Relaxed structures: amorphous Zn54Ge30Mg9Ga7 oxide

A learned potential made each cell by melting and quenching, and DFT then relaxed it at 0 K.

A cell of the glass, with its volume free (Ga2Ge13Mg4O56Zn23), relaxed in r2SCAN+rVV10:
98
Lattice="10.6927 0 0 0 10.6927 0 0 0 10.6927" pbc="T T T"
O 6.645 4.103 0.424
O 8.354 1.927 0.546
O 4.7 0.869 0.564
Zn 8.28 8.66 0.609
O 1.328 4.993 0.784
Mg 10.072 5.465 0.828
O 10.674 0.155 0.851
Ge 2.964 0.571 0.887
O 1.741 8.032 0.933
O 2.583 2.235 1.201
Zn 6.914 0.432 1.461
Zn 5.726 5.433 1.452
O 9.157 7.094 1.522
Ge 7.734 3.369 1.655
O 5.378 7.243 1.676
Zn 4.553 2.623 1.909
O 3.967 4.525 1.888
O 9.381 3.964 1.986
Ge 2.301 5.022 2.214
O 8.35 9.763 2.324
O 2.702 10.291 2.31
O 6.613 2.179 2.388
Ge 2.197 8.385 2.527
Zn 10.229 10.551 2.652
O 7.099 4.779 2.915
O 5.788 10.16 2.876
O 2.047 6.545 3.112
Zn 9.889 7.859 3.065
Ge 5.097 7.438 3.357
Zn 8.948 5.109 3.527
O 0.762 8.993 3.484
O 1.587 4.049 3.575
O 3.641 8.416 3.677
Ge 7.235 9.537 3.745
Zn 4.086 10.579 3.711
O 4.282 1.968 3.755
O 9.977 0.849 4.202
Zn 6.15 1.82 4.332
Zn 0.185 2.589 4.334
O 4.704 5.982 4.349
O 6.517 7.989 4.263
O 10.001 6.44 4.413
Zn 3.144 3.308 4.652
Zn 6.301 4.955 4.673
Zn 1.094 5.765 4.719
O 7.317 0.311 4.807
O 8.808 8.999 4.78
O 9.557 3.881 5.03
Mg 1.301 9.465 5.332
O 1.706 2.021 5.384
O 6.769 3.243 5.509
O 3.145 10.299 5.452
Ge 8.996 0.014 5.582
Zn 8.792 7.252 5.748
Zn 3.596 6.754 5.786
O 2.622 4.893 6
O 1.753 7.545 5.968
O 7.413 5.892 6.105
Ge 2.972 1.159 6.232
Ge 8.391 3.282 6.172
O 4.217 2.354 6.409
O 8.984 1.618 6.487
O 10.54 10.22 6.526
O 4.994 7.418 6.934
O 7.855 10.094 7.25
O 0.568 3.347 7.449
Ge 6.257 6.286 7.417
O 9.942 7.438 7.367
Zn 0.298 1.362 7.458
Ge 2.027 4.319 7.573
Ge 0.995 7.334 7.558
Zn 6.256 9.025 7.637
O 2.205 0.72 7.759
O 8.34 3.475 7.936
Zn 4.888 3.038 8.099
Mg 7.914 1.276 8.175
O 5.767 4.829 8.24
Zn 9.487 9.55 8.197
O 1.337 5.797 8.324
O 7.136 7.395 8.471
O 4.726 9.871 8.548
O 1.582 8.627 8.578
Ga 2.912 9.922 8.604
O 6.15 1.761 8.81
O 3.075 3.647 8.808
Zn 10.082 4.007 8.812
O 9.697 0.805 8.968
Zn 8.94 7.006 9.098
Zn 7.313 4.349 9.372
Ga 5.643 0.274 9.759
O 9.096 5.279 9.818
O 9.657 8.625 9.863
O 0.169 2.858 10.22
O 2.257 10.478 10.219
Zn 2.021 3.42 10.472
Mg 0.738 9.177 10.499
O 7.066 10.069 10.495
Ge 9.933 1.443 10.615

A cell of the glass, with its volume free (Ga4Ge12Mg4O57Zn23), relaxed in r2SCAN+rVV10:
100
Lattice="10.6513 0 0 0 10.6513 0 0 0 10.6513" pbc="T T T"
O 7.196 3.697 0.142
O 9.041 6.483 0.478
O 9.604 9.583 0.627
O 8.065 0.969 0.719
Zn 6.253 2.007 0.691
Ga 0.335 8.301 0.729
O 1.704 9.549 0.712
Mg 9.022 2.758 0.83
O 0.267 2.245 0.945
O 5.975 6.268 1.038
O 2.673 6.666 1.091
Zn 1.256 0.654 1.196
Zn 1.671 3.601 1.178
Zn 3.283 8.68 1.193
Zn 7.659 5.353 1.339
Zn 4.256 5.452 1.434
O 3.569 3.61 1.569
Zn 6.178 8.093 1.646
Ge 8.793 10.534 1.991
O 8.883 4.109 2.274
O 0.612 7.562 2.422
O 4.654 8.914 2.431
O 5.577 1.82 2.528
O 7.668 9.211 2.465
O 2.721 1.215 2.7
O 1.004 4.793 2.71
Ge 3.996 2.519 2.842
Ge 1.927 6.389 2.872
O 10.297 0.008 3.022
O 3.629 5.997 3.332
O 8.107 1.037 3.42
Ge 10.137 4.169 3.47
O 6.592 7.087 3.713
Zn 0.332 8.913 3.885
O 10.607 2.551 4.025
Zn 6.264 0.7 4.11
Ge 7.646 8.41 4.064
O 2.142 9.463 4.141
Zn 4.021 8.69 4.151
Ge 2.727 0.436 4.302
O 9.334 7.975 4.37
Ge 9.547 1.173 4.492
O 3.771 2.962 4.5
Zn 4.988 6.258 4.647
O 1.495 6.808 4.681
O 4.402 0.113 4.827
O 9.606 5 4.913
O 7.058 9.654 5.175
O 1.864 1.185 5.605
Ga 9.278 6.636 5.652
O 9.851 10.528 5.687
O 8.794 2.346 5.836
Zn 5.111 3.323 5.82
O 4.29 7.887 5.84
O 5.672 5.072 5.931
O 6.233 1.613 6.018
O 1.365 4.337 6.156
Ge 1.557 6.085 6.275
O 7.754 7.374 6.426
Zn 6.007 8.326 6.41
Ga 2.204 2.742 6.563
Zn 10.12 3.649 6.617
Zn 4.709 0.639 6.746
O 10.628 6.746 6.902
Mg 8.323 9.655 6.898
Zn 0.654 0.304 6.987
Zn 7.122 5.567 6.95
Ge 7.619 1.923 7.096
O 3.878 2.62 7.289
O 8.773 4.662 7.512
Mg 3.193 8.432 7.485
O 1.358 9.273 7.519
O 0.681 2.219 7.616
O 2.486 6.562 7.649
O 6.311 9.672 7.794
O 8.381 0.693 8.067
O 3.752 10.391 8.092
O 6.81 3.106 8.157
Ga 0.204 8.096 8.239
O 9.147 8.755 8.508
O 4.573 7.746 8.901
Zn 4.571 3.398 8.965
O 7.184 5.842 8.983
Ge 7.945 4.163 9.124
Ge 5.535 9.155 9.3
Zn 0.718 2.669 9.514
Ge 3.689 0.626 9.644
Mg 2.446 6.04 9.672
Zn 5.473 6.209 9.741
Zn 8.24 7.44 9.681
O 5.064 1.733 9.817
O 9.506 3.612 9.761
O 4.09 4.96 9.807
O 0.702 7.282 9.825
Zn 8.462 10.302 9.772
O 2.247 1.412 10.099
O 1.342 4.482 10.11
Zn 10.388 5.413 10.4
O 6.92 8.8 10.352
O 4.469 9.931 10.541

A cell of the glass, with its volume free (Ga2Ge13Mg4O56Zn23), relaxed in r2SCAN+rVV10:
98
Lattice="10.7304 0 0 0 10.7304 0 0 0 10.7304" pbc="T T T"
Zn 4.238 0.533 0.092
O 2.243 5.563 0.119
Ge 1.66 7.192 0.454
O 1.286 9.892 0.487
O 2.66 1.671 0.569
O 7.372 3.839 0.627
O 10.174 4.366 0.682
O 5.185 5.621 0.759
O 10.693 7.29 0.815
Ge 6.507 2.316 0.941
Zn 9.172 0.243 1.077
Ge 1.32 0.737 1.254
O 10.608 1.717 1.274
O 8.107 6.193 1.342
O 5.997 8.482 1.453
Zn 3.233 3.098 1.629
Ge 8.704 4.562 1.601
O 7.663 1.265 1.714
O 2.641 7.588 1.855
O 4.067 10.491 1.872
O 5.196 2.673 2.022
Mg 6.322 6.684 2.082
Zn 10.244 7.736 2.583
O 9.368 9.517 2.574
Ge 5.29 9.546 2.652
O 1.401 0.181 2.935
Mg 2.526 9.264 2.922
Zn 10.531 2.604 3
O 3.081 4.22 3.106
Zn 3.172 6.156 3.063
O 8.878 3.822 3.159
Zn 5.072 3.854 3.535
Zn 7.786 1.351 3.607
O 5.393 5.746 3.601
O 6.594 10.26 3.635
O 7.296 7.473 3.782
O 4.245 8.715 3.83
O 9.699 1.096 3.923
O 10.211 6.341 3.858
Ga 8.044 9.129 3.914
O 0.827 8.626 3.952
Ge 10.635 10.274 4.07
O 0.677 3.164 4.628
O 2.304 6.306 4.822
Mg 9.368 4.831 4.863
Ge 6.444 6.401 4.907
O 4.531 2.792 5.022
Ge 0.643 6.879 5.109
Mg 2.639 3.824 5.179
O 9.203 9.681 5.22
O 0.984 0.185 5.44
O 7.225 1.722 5.358
O 7.456 5.118 5.526
Zn 4.698 9.045 5.681
Ge 5.547 1.684 5.885
Ge 0.659 1.899 5.907
O 5.475 7.183 6.13
O 4.981 0.077 6.311
O 10.626 5.548 6.257
Zn 8.527 0.482 6.353
Zn 3.464 6.663 6.47
O 0.555 7.929 6.553
O 2.124 2.447 6.673
Zn 1.528 9.591 6.753
O 9.929 1.758 6.872
O 3.386 4.811 6.866
O 3.209 8.555 6.86
O 8.385 7.354 7.004
Zn 7.423 5.848 7.456
O 5.65 2.25 7.58
Ga 10.1 6.842 7.562
Zn 4.903 4.093 7.763
O 7.555 10.545 7.885
Zn 5.706 0.145 8.219
Zn 2.293 3.646 8.204
Zn 8.093 8.797 8.284
O 1.081 10.511 8.405
O 6.602 4.62 8.574
Zn 10.361 1.327 8.771
Zn 7.139 2.653 8.761
Zn 3.369 8.619 8.758
O 9.622 5.569 9.016
O 9.954 8.241 8.981
O 0.735 3.122 9.146
O 4.369 6.983 9.331
O 8.9 2.677 9.369
O 3.853 3.977 9.485
O 4.671 9.873 9.509
O 1.724 8.062 9.636
Ge 10.057 3.977 9.673
O 7.304 7.466 9.703
Ge 0.385 9.478 9.655
O 9.734 10.604 10.039
O 5.897 1.623 10.202
Zn 6.746 5.587 10.243
Ge 3.921 5.549 10.254
Zn 5.679 8.338 10.271
Zn 9.116 7.044 10.413

A cell of the glass, with its volume free (Ga4Ge13Mg3O58Zn23), relaxed in r2SCAN+rVV10:
101
Lattice="10.6284 0 0 0 10.6284 0 0 0 10.6284" pbc="T T T"
O 9.358 1.137 0.089
Ga 3.83 4.443 0.068
O 1.455 9.659 0.108
O 6.719 2.28 0.344
O 4.884 8.186 0.357
O 8.063 7.334 0.66
O 10.381 5.649 0.922
O 3.522 0.608 0.954
O 2.431 3.525 1.013
Ge 7.899 1.198 1.068
O 6.96 10.333 1.249
O 7.575 4.637 1.506
Ge 8.735 5.92 1.488
Zn 1.55 6.308 1.638
Zn 4.913 6.868 1.677
O 10.356 8.338 1.83
Ge 1.268 9.188 1.773
O 4.517 5.018 1.875
O 2.522 8.014 2.113
Ga 2.984 0.752 2.692
O 8.341 1.652 2.721
Zn 3.011 4.088 2.849
Zn 6.123 4.293 2.796
Zn 6.522 9.48 2.923
O 1.287 10.482 2.93
O 5.495 7.892 3.245
O 8.95 6.319 3.252
O 1.688 5.577 3.393
Ge 9.599 7.967 3.397
O 2.493 2.317 3.535
O 5.638 2.537 3.522
Zn 3.665 8.62 3.6
O 8.327 9.083 3.67
O 3.878 10.448 3.933
Ge 7.088 1.694 3.97
O 6.493 0.122 4.525
O 6.444 5.121 4.514
O 0.165 8.044 4.651
O 3.565 4.484 4.881
Ge 2.475 5.854 4.931
Zn 5.532 6.836 4.909
Zn 0.492 9.948 4.939
O 0.278 1.213 5.143
Ge 1.723 2.239 5.087
Zn 8.198 5.636 5.094
O 3.473 7.34 5.055
O 7.861 2.448 5.366
Mg 4.681 0.647 5.492
O 0.892 3.752 5.459
Zn 7.662 9.261 5.494
Zn 9.682 2.596 5.68
Mg 5.225 4.234 5.869
O 7.236 7.344 5.984
O 2.677 1.413 6.322
O 9.605 5.726 6.417
O 1.621 6.108 6.478
O 1.519 9.347 6.532
O 9.375 9.541 6.474
O 4.518 9.66 6.636
Zn 10.514 7.701 6.719
O 5.107 2.351 6.768
Zn 3.12 8.243 6.79
O 5.105 5.969 6.932
O 7.024 10.3 7.139
Zn 6.985 2.515 7.205
Ge 1.033 4.498 7.19
O 7.353 4.503 7.208
Ga 1.59 0.214 7.541
O 10.086 3.281 7.473
Ge 6.701 6.45 7.484
O 2.5 3.827 7.832
Ge 5.642 9.574 7.941
Ge 8.717 10.418 7.867
Ga 3.605 2.352 7.969
Ge 9.048 4.874 7.985
O 8.28 1.529 8.232
O 10.503 0.536 8.339
O 6.151 7.95 8.492
O 0.241 5.32 8.628
O 8.096 6.309 8.642
O 0.053 8.08 8.724
O 3.176 8.085 8.721
O 2.791 0.735 8.811
Ge 9.7 2.245 9.198
Zn 1.571 7.041 9.183
Zn 4.556 6.927 9.424
O 8.471 9.515 9.402
O 8.728 3.824 9.513
O 5.302 10.332 9.463
O 4.17 2.786 9.718
Zn 9.113 7.582 9.673
O 0.658 2.638 9.839
O 5.35 5.247 9.893
Zn 10.386 9.924 9.951
Mg 3.474 9.592 10.152
Zn 6.907 4.164 10.308
Zn 2.302 1.852 10.518
Zn 0.849 4.419 10.472
O 2.423 5.873 10.5
Zn 5.126 1.314 10.613
Zn 6.698 8.844 10.597

A cell of the glass, with its volume free (Ga2Ge13Mg4O56Zn23), relaxed in r2SCAN+rVV10:
98
Lattice="10.6595 0 0 0 10.6595 0 0 0 10.6595" pbc="T T T"
Zn 1.492 0.476 0.192
O 9.527 8.172 0.284
Zn 6.517 6.92 0.469
O 7.846 2.874 0.741
Zn 1.607 6.054 0.669
Zn 1.527 3.238 0.771
O 2.873 4.65 0.818
O 5.5 5.341 0.779
Zn 9.576 9.977 0.995
O 2.755 7.574 1.121
O 5.574 10.606 1.228
O 2.506 1.648 1.631
Mg 4.583 1.713 1.632
O 7.896 6.083 1.602
Ge 9.416 6.992 1.56
O 0.859 9.871 1.729
Zn 6.806 4.256 1.799
O 0.047 5.839 1.79
Mg 4.105 6.245 1.752
Ge 8.953 2.223 1.953
O 10.646 2.784 1.955
O 5.688 7.873 2.13
Ge 2.076 8.755 2.212
O 8.794 0.492 2.336
Ge 5.277 9.534 2.573
O 5.333 3.121 2.774
O 3.479 9.657 2.822
O 9.135 7.989 3.005
Zn 10.498 4.358 3.173
Zn 7.237 7.124 3.223
Ga 1.694 1.83 3.328
O 8.385 3.296 3.254
O 3.74 5.935 3.59
O 1.742 3.702 3.726
Zn 3.846 3.965 3.696
O 1.57 7.821 3.678
Zn 9.579 10.559 4.022
O 6.584 5.339 4.103
O 5.696 10.219 4.137
Zn 6.666 3.29 4.23
O 0.413 1.061 4.373
O 3.268 1.416 4.398
Zn 10.372 7.451 4.469
Ge 2.929 7.06 4.647
O 10.02 5.547 4.686
Zn 3.697 10.114 4.884
O 6.918 7.766 5.017
O 10.211 9.13 5.34
O 3.906 8.26 5.378
O 8.361 0.274 5.65
Zn 1.828 4.297 5.573
Ge 6.531 6.188 5.619
Zn 6.864 9.588 5.577
O 3.832 3.633 5.703
O 2.08 6.134 5.867
Zn 0.07 1.671 6.148
O 9.381 3.106 6.073
O 6.474 3.176 6.093
Ge 3.26 1.9 6.154
Ge 9.387 4.832 6.165
Zn 7.817 1.943 6.55
O 3.082 0.185 6.627
O 1.665 2.651 6.722
O 7.93 5.716 6.683
O 5.274 5.934 6.823
Ge 9.354 9.616 6.786
Ga 5.11 3.947 7.173
O 7.798 9.021 7.333
O 10.623 5.195 7.381
Zn 3.292 6.259 7.451
O 4.482 2.136 7.609
O 10.107 0.396 7.667
O 2.544 7.899 7.945
O 10.176 8.402 8.043
Mg 3.211 9.676 8.133
O 3.423 4.582 8.378
O 8.071 1.976 8.518
Zn 1.845 3.423 8.543
Zn 6.902 6.024 8.551
O 6.074 4.325 8.794
Ge 1.068 8.211 8.845
Ge 10.284 5.36 9.107
Ge 9.164 0.794 9.184
Ge 4.144 1.481 9.223
Mg 8.496 8.222 9.172
O 4.654 10.467 9.161
O 8.72 6.017 9.416
O 2.434 1.767 9.526
O 6.564 7.825 9.519
O 0.824 6.616 9.633
O 1.697 9.669 9.551
Zn 6.949 2.931 9.742
O 0.403 3.93 9.771
O 8.157 10.159 9.872
Zn 4.375 4.437 10.128
Zn 6.223 9.813 10.091
O 5.027 2.397 10.431
O 10.231 1.004 10.542

A cell of the glass, with its volume free (Ga4Ge12Mg4O56Zn22), relaxed in r2SCAN+rVV10:
98
Lattice="10.529 0 0 0 10.529 0 0 0 10.529" pbc="T T T"
O 4.005 9.56 0.001
O 4.464 3.313 0.125
Ge 7.741 6.775 0.093
Zn 8.454 1.78 0.22
O 10.348 2.38 0.402
O 1.674 7.312 0.415
Ge 0.765 8.796 0.541
Ge 2.826 3.094 0.718
Mg 10.476 4.477 0.73
O 7.077 8.464 0.748
O 1.98 4.633 0.824
Zn 5.337 5.042 0.754
O 9.627 8.341 0.923
O 4.347 6.579 1.341
Zn 5.699 2.252 1.51
O 8.382 0.285 1.651
O 7.226 6.114 1.73
Zn 0.703 1.252 1.791
O 1.472 9.918 1.75
O 7.812 2.802 1.884
Zn 3.563 10.028 1.869
O 2.462 2.042 2.05
Ge 8.443 9.066 2.071
Zn 2.728 6.052 2.255
O 5.313 3.983 2.442
O 4.843 0.883 2.524
Zn 8.236 4.72 2.542
Mg 5.852 7.375 2.459
O 10.154 5.101 2.614
Ge 8.407 1.513 3
O 4.624 8.797 3.002
O 10.104 1.756 3.31
O 7.288 8.568 3.368
O 9.673 9.304 3.442
O 2.101 7.443 3.501
Zn 0.984 9.037 3.53
O 2.232 4.806 3.825
Zn 5.857 10.146 3.788
Zn 3.475 1.294 3.888
Ge 5.755 4.545 4.028
Ge 0.558 5.304 4.09
O 5.4 6.26 4.122
O 7.254 1.013 4.169
O 7.491 4.333 4.336
O 2.522 9.995 4.261
Ga 3.49 8.336 4.397
Zn 8.844 8.352 4.819
O 10.395 6.765 5.007
Zn 0.278 2.29 5.062
O 2.152 1.972 5.238
O 4.944 3.455 5.152
Zn 2.945 3.759 5.329
O 0.042 4.21 5.347
O 4.826 0.495 5.389
Zn 6.118 1.924 5.521
Zn 6.016 7.227 5.666
Mg 8.702 4.094 5.83
O 4.56 8.45 5.917
Zn 2.059 0.168 5.987
O 9.066 2.15 5.953
O 2.535 6.753 6.13
O 0.548 9.086 6.125
O 7.661 8.052 6.243
Ge 0.881 7.368 6.369
O 5.33 5.966 7.03
Ga 4.617 10.048 6.997
O 6.974 1.13 7.115
O 3.03 4.276 7.233
O 8.14 5.065 7.349
Ge 3.596 5.953 7.326
Ge 8.826 1.297 7.45
O 2.781 9.958 7.566
O 8.886 10.017 7.847
O 0.126 1.299 7.886
Ge 7.627 8.748 7.857
O 0.408 7.032 8.015
Mg 0.352 9.752 7.974
Ga 6.546 5.102 8.17
O 4.626 1.131 8.305
O 5.777 3.443 8.324
O 6.004 9.296 8.273
Zn 3.813 2.975 8.433
Zn 9.508 5.711 8.506
Ge 6.314 1.792 8.665
O 8.258 2.252 8.876
O 3.326 6.455 8.957
O 8.224 7.562 8.973
O 0.42 4.368 9.086
Ga 0.535 2.543 9.184
Zn 2.891 0.163 9.362
Zn 1.551 5.902 9.498
O 2.338 2.179 9.683
O 0.992 9.867 9.731
O 6.353 5.882 9.821
O 6.458 1.141 10.345
Zn 5.933 9.748 10.284
Zn 3.67 7.657 10.448
O 9.123 5.667 10.456
